Relaxed structures: amorphous Sb30Ge20In20Se30

A learned potential made each cell by melting and quenching, and DFT then relaxed it at 0 K.

A cell of the glass, with its volume free (20 Ge, 20 In, 30 Sb and 30 Se atoms), relaxed in r2SCAN+rVV10:
100
Lattice="14.141 0 0 0 14.141 0 0 0 14.141" pbc="T T T"
In 0.247 4.275 0.19
Sb 3.258 10.011 0.243
Ge 8.376 8.94 0.383
Se 1.906 13.249 0.404
In 8.155 5.019 0.502
Se 12.102 2.898 0.683
In 4.568 7.508 0.842
Sb 13.562 8.937 0.895
Ge 12.126 11.141 1.232
Ge 12.366 0.567 1.298
Sb 8.724 2.323 1.335
Se 9.762 6.967 1.275
Ge 8.71 12.784 1.489
Se 2.069 2.831 1.627
Ge 9.782 10.573 1.704
Se 5.988 5.468 2.023
Se 6.51 9.227 1.951
Sb 6.071 12.764 2.091
Ge 6.382 1.286 2.268
In 4.576 3.228 2.373
In 0.376 14.071 2.731
Se 13.551 5.351 2.751
Sb 10.208 0.43 2.942
Se 2.756 6.939 2.908
Ge 1.873 9.313 3.102
Ge 11.847 3.511 3.26
Se 12.937 11.962 3.375
In 12.052 7.642 3.47
Se 2.796 0.004 3.74
In 1.159 3.758 4.077
Sb 9.985 9.727 4.209
Se 3.824 10.042 4.416
Se 13.463 1.917 4.531
Se 7.095 1.436 4.64
Ge 8.528 3.627 4.632
Sb 7.202 8.92 4.559
Sb 4.643 6.45 4.822
In 6.691 11.836 4.798
Se 3.745 3.865 4.881
Se 0.114 8.375 4.955
Se 10.715 5.876 5.205
In 2.868 12.218 5.521
Sb 9.497 12.366 5.534
Ge 4.661 1.346 6.049
Ge 13.312 10.432 6.037
Se 10.004 2.382 6.289
Se 7.017 4.889 6.273
Se 0.268 4.72 6.664
Se 5.111 12.967 6.791
Se 0.988 13.734 7.014
In 11.79 4.195 7.051
Se 3.375 7.051 7.096
In 11.957 14.07 7.054
In 9.043 6.533 7.17
In 7.984 0.118 7.305
Se 1.428 10.332 7.274
Sb 11.582 8.821 7.614
Ge 2.541 1.363 7.722
In 0.542 7.455 7.677
Sb 7.506 8.858 7.821
In 6.229 2.678 7.907
Sb 9.573 10.88 7.962
Ge 0.799 3.078 8.413
Se 12.77 2.205 8.804
Ge 0.985 12.082 8.846
In 8.904 2.944 8.905
Sb 5.179 6.437 8.915
Sb 4.704 10.399 8.94
Se 10.384 5.214 9.106
Se 9.948 0.369 9.509
Se 12.811 12.027 9.643
Sb 4.145 3.88 9.921
Ge 12.37 9.625 10.028
Sb 6.066 0.449 10.113
Sb 3.233 0.64 10.265
Ge 1.496 4.243 10.5
Sb 0.731 8.771 10.605
In 8.201 8.895 10.63
Ge 9.359 12.304 10.708
Sb 4.008 8.189 10.792
Sb 6.573 11.623 10.831
Sb 2.985 11.973 10.752
Ge 0.526 6.298 11.595
In 11.982 2.01 11.658
Sb 7.671 5.043 11.816
Sb 10.536 9.808 11.941
Se 0.684 2.581 12.105
Se 12.498 5.46 12.277
Sb 6.376 7.621 12.413
Sb 0.53 12.596 12.442
Sb 5.144 3.951 12.601
Sb 8.958 1.702 12.687
Sb 6.065 1.188 12.93
Ge 0.916 9.967 13.042
Ge 9.122 13.201 13.186
Sb 5.033 12.023 13.258
In 2.967 1.422 13.399
Sb 11.875 13.036 13.437
In 11.583 7.623 13.489
Se 1.722 6.34 13.667

A cell of the glass, with its volume free (20 Ge, 20 In, 30 Sb and 30 Se atoms), relaxed in r2SCAN+rVV10:
100
Lattice="14.2098 0 0 0 14.2098 0 0 0 14.2098" pbc="T T T"
In 9.645 5.831 0.137
Ge 10.241 10.105 0.126
Sb 12.418 6.556 0.354
In 9.932 1.058 0.469
Se 0.223 13.824 0.637
Se 4.016 0.453 0.748
Se 1.8 4.02 0.786
Sb 6.666 2.944 0.899
Se 8.772 8.282 1.029
Se 11.764 2.792 1.236
Sb 1.675 7.395 1.173
In 1.704 1.585 1.505
Sb 4.378 9.15 1.453
Ge 0.645 9.83 1.535
In 4.388 4.718 1.609
Sb 6.451 11.221 2.173
Sb 8.519 4.479 2.346
Se 2.365 11.326 2.361
Sb 10.788 10.869 2.7
Ge 5.064 13.503 2.666
Se 9.016 0.183 2.793
Ge 6.754 1.142 2.828
Ge 10.108 8.292 3.114
In 6.388 6.209 3.412
Ge 13.19 9.887 3.388
Sb 11.708 5.995 3.478
Sb 1.819 6.385 3.794
Se 1.548 1.801 4.083
Ge 9.977 2.18 4.364
In 3.621 3.748 4.382
Ge 13.68 7.601 4.356
In 13.531 3.562 4.51
Sb 3.001 13.68 4.47
Ge 1.942 10.136 4.63
Se 8.242 8.155 4.746
Se 12.158 1.044 4.807
In 6 10.328 4.878
Se 14.091 11.72 4.863
Sb 4.275 7.891 4.966
Ge 6.68 1.895 5.197
In 10.36 12.707 5.413
Se 6.76 4.294 5.616
Sb 10.524 5.03 6.113
Se 3.557 11.416 6.11
Se 8.704 1.217 6.337
Sb 4.465 1.017 6.368
Se 7.601 11.784 6.552
Ge 9.613 7.458 6.673
Ge 13.433 7.628 6.765
Se 11.42 9.053 6.771
Sb 2.525 4.835 7.016
In 5.209 6.044 7.114
Ge 3.72 9.17 7.392
In 12.489 1.118 7.511
Se 13.849 3.472 7.466
In 13.905 11.993 7.527
Se 1.002 0.192 7.816
Ge 12.546 5.487 7.763
Ge 1.268 8.636 7.829
In 5.672 13.134 7.907
Se 11.532 12.892 8.003
In 8.503 3.634 8.131
Sb 7.718 7.566 8.538
Sb 3.587 2.842 8.726
In 7.576 10.416 8.866
Sb 1.825 6.425 9.325
Se 0.407 10.311 9.319
Se 10.658 1.864 9.407
Se 6.83 0.767 9.487
Se 5.189 11.177 9.557
Sb 5.698 4.259 10.059
Sb 4.636 6.953 10.081
Ge 1.282 0.523 10.253
Sb 12.392 5.746 10.469
Se 9.405 11.647 10.464
Sb 11.49 8.432 10.585
In 9.128 0.062 10.679
Sb 1.761 3.112 10.932
Se 13.49 13.657 10.93
Ge 8.912 7.656 10.975
Se 3.011 13.254 11.062
In 10.541 3.618 11.444
In 5.319 0.436 11.69
Sb 2.231 9.053 11.822
Se 8.518 5.446 11.926
Sb 6.697 8.94 12.004
Sb 4.301 3.102 12.345
Se 8.64 1.911 12.552
Sb 3.386 6.519 12.744
Sb 0.025 4.983 12.857
In 8.193 11.202 12.86
Ge 13.05 0.49 13.006
Ge 12.493 2.949 13.178
Ge 12.095 8.847 13.198
Sb 0.056 10.445 13.201
Sb 4.238 10.551 13.163
Se 6.758 13.302 13.495
Se 11.166 13.302 13.458
In 2.485 12.73 13.757
Sb 5.851 7.128 14.113

A cell of the glass, with its volume free (20 Ge, 20 In, 30 Sb and 30 Se atoms), relaxed in r2SCAN+rVV10:
100
Lattice="14.1815 0 0 0 14.1815 0 0 0 14.1815" pbc="T T T"
In 11.412 4.245 0.186
In 8.396 11.558 0.243
Sb 6.854 9.163 0.275
Sb 11.324 0.17 0.352
Ge 13.686 2.932 0.495
Ge 12.284 11.856 0.666
Sb 6.993 1.312 0.844
Sb 6.687 5.427 0.864
Sb 2.801 1.71 1.074
Ge 0.428 10.922 1.095
Se 10.654 10.329 1.494
Sb 0.596 5.138 1.636
Sb 8.514 7.396 1.854
Ge 4.405 12.334 1.963
Sb 8.978 13.791 1.985
Se 13.724 8.858 2.064
Ge 4.854 0.594 2.316
Ge 7.692 3.437 2.277
Sb 3.696 8.308 2.322
Sb 12.886 1.293 2.431
Ge 2.854 3.976 2.452
Se 10.13 3.451 2.609
Ge 4.616 5.754 2.582
Ge 2.019 12.076 2.667
Ge 1.127 0.249 2.801
Sb 6.389 11.337 3.397
Sb 1.272 8.139 3.891
In 10.277 11.204 4.166
Sb 13.253 12.164 4.287
Sb 10.383 5.432 4.352
Sb 7.364 7.557 4.498
Sb 13.171 4.868 4.691
Sb 5.017 9.225 4.739
Sb 6.894 3.246 4.816
Sb 4.745 1.328 4.939
In 10.553 0.23 4.965
Sb 1.608 10.851 5.006
Ge 1.096 1.26 5.11
Sb 2.758 3.399 5.068
Sb 5.361 5.607 5.171
Sb 12.147 8.768 5.739
Sb 12.794 2.225 5.793
In 5.833 12.636 5.846
Se 7.866 0.119 6.199
In 9.389 8.514 6.4
Sb 9.24 3.741 6.54
Se 7.7 10.542 6.86
Sb 12.811 13.283 6.889
Sb 13.281 6.423 7.093
Se 2.272 7.511 7.132
Sb 1.52 13.702 7.1
In 12.597 10.617 7.909
Ge 9.153 12.621 7.89
Ge 7.507 5.469 7.964
Se 4.502 12.436 8.036
Se 0.9 3.851 8.084
Se 11.459 4.811 8.196
Ge 7.705 1.648 8.267
Ge 2.569 1.86 8.278
In 4.48 7.066 8.535
Ge 12.9 2.661 8.561
In 6.589 8.935 8.658
Se 4.483 4.397 8.835
Se 8.885 7.415 8.772
Se 9.926 0.847 9.05
Se 0.763 10.592 9.227
In 1.213 7.909 9.536
Se 10.443 10.815 9.518
Sb 5.594 0.226 9.635
Ge 7.494 12.579 9.972
Se 7.878 4.179 10.053
Ge 1.052 5.2 10.187
Se 13.244 14.095 10.432
Se 2.413 1.756 10.807
Ge 3.176 4.093 10.816
In 11.562 5.651 10.769
Se 12.788 7.983 10.811
Se 6.643 10.463 10.83
Se 3.505 8.247 10.858
In 3.832 11.212 10.895
In 10.824 13.176 10.88
Se 13.558 4.11 11.514
In 0.217 11.829 11.53
In 10.356 9.007 11.584
Ge 9.149 5.319 11.741
In 6.415 2.343 11.813
Sb 7.806 7.683 12.128
Se 8.535 13.249 12.164
In 0.149 1.416 12.443
Se 11.947 11.168 12.541
In 4.192 0.1 12.749
Se 4.513 4.245 12.751
Se 9.323 3.328 13.054
Se 1.265 9.887 13.246
In 4.32 7.125 13.298
Se 1.404 13.379 13.336
In 13.778 7.77 13.507
Se 1.596 6.078 13.582
Se 5.019 11.83 13.911
Se 11.389 6.863 14.158

A cell of the glass, with its volume free (20 Ge, 20 In, 30 Sb and 30 Se atoms), relaxed in r2SCAN+rVV10:
100
Lattice="14.2226 0 0 0 14.2226 0 0 0 14.2226" pbc="T T T"
Se 11.714 12.325 0.091
Se 8.798 10.123 0.227
In 6.194 10.887 0.346
Sb 5.625 13.715 0.305
Ge 1.546 6.987 0.442
Ge 8.238 14.126 0.381
Se 1.781 13.252 0.558
Sb 7.544 6.934 0.8
In 0.382 10.823 0.896
In 11.877 0.63 1.064
In 10.707 6.51 1.102
Ge 9.499 12.157 1.084
Se 13.862 8.202 1.23
Sb 9.44 2.039 1.339
Sb 2.007 4.403 1.311
Ge 3.477 8.237 1.33
In 13.137 4.079 1.676
Ge 6.299 4.764 1.749
Se 2.856 10.453 2.167
In 2.229 1.113 2.541
Ge 4.115 4.947 2.889
Se 13.514 1.342 3.041
Se 13.317 11.852 2.975
Se 6.064 10.514 3.14
In 6.876 8.004 3.317
Sb 10.273 4.516 3.39
Se 4.064 7.326 3.477
Se 10.463 8.558 3.517
Se 9.641 12.362 3.546
Ge 7.607 4.424 3.821
Sb 5.387 14.205 3.829
In 9.639 0.952 4.013
Se 13.734 5.522 4.117
Ge 7.252 12.234 4.219
In 12.568 9.828 4.386
Ge 2.231 10.51 4.611
Sb 1.428 13.06 4.677
Ge 11.988 1.801 4.949
Sb 7.146 1.998 4.995
Ge 10.187 6.699 5.033
Se 0.662 8.831 5.268
Sb 3.695 4.16 5.515
Sb 7.514 6.522 5.597
In 1.559 6.105 5.753
Sb 13.016 3.976 6.1
Sb 1.271 2.432 6.168
Se 3.825 9.691 6.306
Sb 3.779 13.814 6.307
Se 11.712 11.106 6.527
Ge 7.409 11.521 6.548
In 13.648 12.837 6.844
Se 8.359 9.413 6.893
Se 11.622 7.184 7.006
Se 12.283 0.807 7.144
Ge 5.002 11.645 7.205
Sb 9.445 3.758 7.304
Se 8.988 13.139 7.322
Sb 5.665 2.074 7.461
Sb 5.108 5.938 7.505
Ge 6.995 4.227 8.283
In 12.702 9.395 8.433
In 1.564 9.511 8.398
Sb 0.818 6.552 8.517
Sb 1.492 12.54 8.707
Sb 7.254 0.115 8.817
Sb 1.592 2.038 8.985
In 10.414 5.841 9.013
Sb 2.992 4.675 9.211
Sb 9.336 1.956 9.517
In 8.516 9.346 9.515
Sb 13.61 3.861 9.597
Ge 4.906 11.078 9.641
Se 3.727 9.059 10.004
Se 8.177 6.872 10.078
Se 12.327 13.817 10.387
Se 10.859 10.091 10.528
Se 5.402 2.029 10.645
Ge 7.358 3.431 10.582
Se 6.943 10.957 10.87
Se 3.807 12.714 10.967
Ge 0.237 12.854 11.092
In 11.794 2.235 11.28
Sb 11.601 6.314 11.603
In 6.124 13.884 11.735
Sb 4.017 5.643 11.78
In 10.658 12.378 11.807
Sb 1.587 7.147 11.995
Se 2.634 1.742 12.109
Se 0.077 10.726 12.245
Se 8.921 0.093 12.274
Sb 14.049 4.912 12.259
Ge 7.557 4.815 12.629
In 2.99 10.319 12.56
Ge 0.995 0.244 12.92
Sb 10.281 4.201 13.013
In 11.575 8.927 13.446
Se 13.445 1.752 13.507
Ge 3.613 3.601 13.494
Sb 5.394 8.277 13.693
Sb 6.191 2.887 14.167

A cell of the glass, with its volume free (20 Ge, 20 In, 30 Sb and 30 Se atoms), relaxed in r2SCAN+rVV10:
100
Lattice="14.1773 0 0 0 14.1773 0 0 0 14.1773" pbc="T T T"
Sb 4.971 0.058 0.073
In 10.504 1.943 0.572
In 3.374 4.968 0.649
Sb 7.899 0.082 0.701
Sb 0.007 4.536 0.71
Se 6.522 5.925 0.791
Sb 8.568 11.445 0.867
In 14.02 0.29 0.978
Ge 8.899 6.889 1.063
Sb 7.102 3.428 1.456
Se 0.108 8.445 1.489
Se 5.055 11.611 1.477
Ge 12.171 6.132 1.57
Sb 11.289 11.216 1.841
Se 10.13 4.812 1.932
Ge 0.797 10.663 1.9
Sb 4.522 2.187 2.032
Se 12.945 2.52 2.149
Sb 3.313 9.832 2.222
Ge 6.681 9.822 2.363
Sb 2.347 6.49 3.193
Se 1.051 13.69 3.256
In 5.179 7.465 3.399
Ge 7.857 0.054 3.476
Se 8.807 7.987 3.455
Ge 10.985 9.126 3.573
Ge 12.754 7.362 3.655
Ge 13.77 11.763 3.819
Se 11.358 0.019 4.102
Sb 9.673 1.984 4.133
Sb 5.323 0.733 4.435
Sb 6.421 4.801 4.462
In 9.256 5.509 4.524
In 13.77 1.483 4.597
Se 6.953 10.914 4.606
In 4.137 11.935 4.703
Ge 2.526 1.96 5.013
Sb 3.108 4.674 5.223
In 0.721 7.723 5.317
Se 1.177 10.464 5.342
Se 11.743 5.669 5.352
In 9.223 12.676 5.38
Se 10.759 10.089 5.861
Ge 6.515 2.579 6.108
Ge 7.376 8.972 6.143
Se 4.883 8.386 6.169
Ge 8.854 1.949 6.711
Se 1.34 5.503 6.889
Sb 5.327 5.889 6.885
In 13.252 10.673 7.031
Sb 13.598 13.479 7.07
In 13.89 3.16 7.158
In 11.106 7.647 7.296
Se 2.407 1.994 7.428
Sb 8.528 6.374 7.482
Se 4.641 12.939 7.493
Se 13.682 8.186 7.766
In 2.085 13.569 8.081
Sb 9.994 3.952 8.188
Sb 9.418 13.756 8.19
Se 7.58 10.396 8.295
Sb 5.636 2.855 8.732
Sb 11.987 0.905 8.842
Se 2.453 10.251 8.802
In 5.05 10.661 8.859
In 10.867 11.221 9.49
Ge 8.085 3.195 9.849
Ge 2.292 7.904 9.761
In 8.32 8.134 9.758
In 5.214 0.256 10.011
Se 10.977 8.548 9.967
Se 4.874 7.844 10.108
Sb 1.509 3.542 10.279
Sb 13.212 5.065 10.394
In 5.053 5.163 10.456
Se 2.608 13.939 10.643
Se 13.528 11.533 10.659
Sb 7.786 13.333 10.747
Ge 2.501 11.396 11.126
Se 5.045 11.46 11.443
In 12.932 14.036 11.361
Se 7.554 4.942 11.56
Sb 9.136 1.441 11.65
Se 2.825 5.163 11.875
Ge 0.309 1.912 12.049
Ge 1.46 8.823 12.086
Se 5.016 2.026 12.355
Sb 9.588 10.895 12.37
Sb 14.119 6.664 12.606
Sb 8.111 8.444 12.555
In 5.376 9.069 12.566
Sb 12.4 3.581 12.794
Ge 13.831 10.396 12.775
Ge 7.208 2.845 12.948
Sb 11.356 7.146 13.369
Ge 11.619 9.772 13.759
Se 11.847 13.724 13.8
Se 1.756 1.54 13.895
Sb 3.182 8.143 14.025
Se 0.995 11.992 14.032

A cell of the glass, with its volume free (20 Ge, 20 In, 30 Sb and 30 Se atoms), relaxed in r2SCAN+rVV10:
100
Lattice="14.2334 0 0 0 14.2334 0 0 0 14.2334" pbc="T T T"
In 1.794 7.741 0.235
Sb 11.188 13.811 0.205
In 13.76 0.808 0.327
Se 6.856 7.219 0.349
Se 13.438 3.57 0.507
Sb 3.22 2.026 0.783
Se 10.045 5.119 0.903
Sb 12.831 9.927 1.21
Ge 7.194 13.904 1.273
Ge 8.905 3.124 1.507
Sb 1.968 13.851 1.591
Ge 1.29 3.598 1.808
Sb 2.121 10.11 1.768
Ge 10.415 1.262 2.085
Se 2.34 5.793 2.095
Sb 8.458 10.117 2.091
Ge 4.954 13.105 2.149
Ge 11.856 12.185 2.261
Sb 11.082 8.193 2.777
Sb 4.906 2.857 3.029
Se 13.067 6.484 3.001
Sb 4.347 8.729 3.069
Ge 8.747 14.126 3.211
Ge 9.764 11.934 3.507
Sb 6.419 6.372 3.628
Sb 6.002 11.008 3.565
Sb 11.612 2.777 3.87
Sb 7.889 3.602 3.989
Sb 0.266 2.478 4.122
Sb 13.52 13.042 4.173
In 1.113 7.306 4.307
Sb 4.991 0.363 4.424
Sb 2.094 0.12 4.538
Sb 8.409 8.076 4.823
Sb 0.176 10.415 4.978
In 3.491 4.232 5.129
Ge 11.87 9.462 5.072
In 12.116 5.497 5.369
Sb 8.067 1.024 5.511
In 9.326 5.472 5.696
Sb 3.42 8.643 5.78
Ge 10.747 1.32 5.964
Sb 0.705 4.642 5.956
Sb 10.072 11.298 6.046
Sb 5.116 6.372 6.18
Sb 5.496 10.891 6.475
Sb 12.107 13.299 6.629
Se 12.316 7.834 6.845
In 2.972 12.612 6.982
Se 4.566 2.765 7.073
In 7.685 12.819 7.334
Sb 7.268 8.634 7.413
Se 11.18 3.063 7.612
In 13.722 10.507 7.776
Se 0.157 1.115 8.091
Se 8.243 5.63 8.152
Ge 0.99 3.292 8.337
In 10.069 8.362 8.478
Se 3.171 6.078 8.745
Ge 3.4 3.667 8.888
Se 4.432 14.068 8.878
Se 7.383 1.522 9.13
Se 1.106 12.288 9.104
In 9.094 3.459 9.256
Se 11.595 10.494 9.299
Se 0.755 8.56 9.438
Se 10.906 13.893 9.548
In 12.348 1.866 9.824
Se 13.675 4.478 9.821
In 5.966 6.916 9.819
Se 4.294 9.92 9.819
Se 8.029 12.121 10.106
Ge 2.016 10.434 10.303
In 5.424 12.217 10.417
Ge 8.759 0.178 10.558
Se 11.018 6.921 10.59
Ge 3.229 0.482 11.049
Ge 4.344 2.91 11.087
In 2.051 6.407 11.099
In 12.93 8.729 11.243
Se 7.824 8.786 11.235
In 12.864 12.486 11.385
Se 10.454 3.212 11.518
Se 6.127 4.617 11.586
Se 14.167 0.967 11.832
In 0.127 3.564 12.239
Se 2.664 4.141 12.429
Ge 9.733 7.907 12.472
Se 1.447 10.696 12.54
Ge 9.457 1.266 12.721
Se 3.859 7.579 12.691
Se 4.75 13.396 12.651
Se 0 6.741 12.793
Sb 11.286 10.215 13.042
Ge 8.574 5.821 13.307
In 6.443 9.663 13.359
In 3.889 10.9 13.75
Ge 5.022 5.585 13.769
Sb 7.131 2.001 14.045
Sb 8.315 11.868 14.085
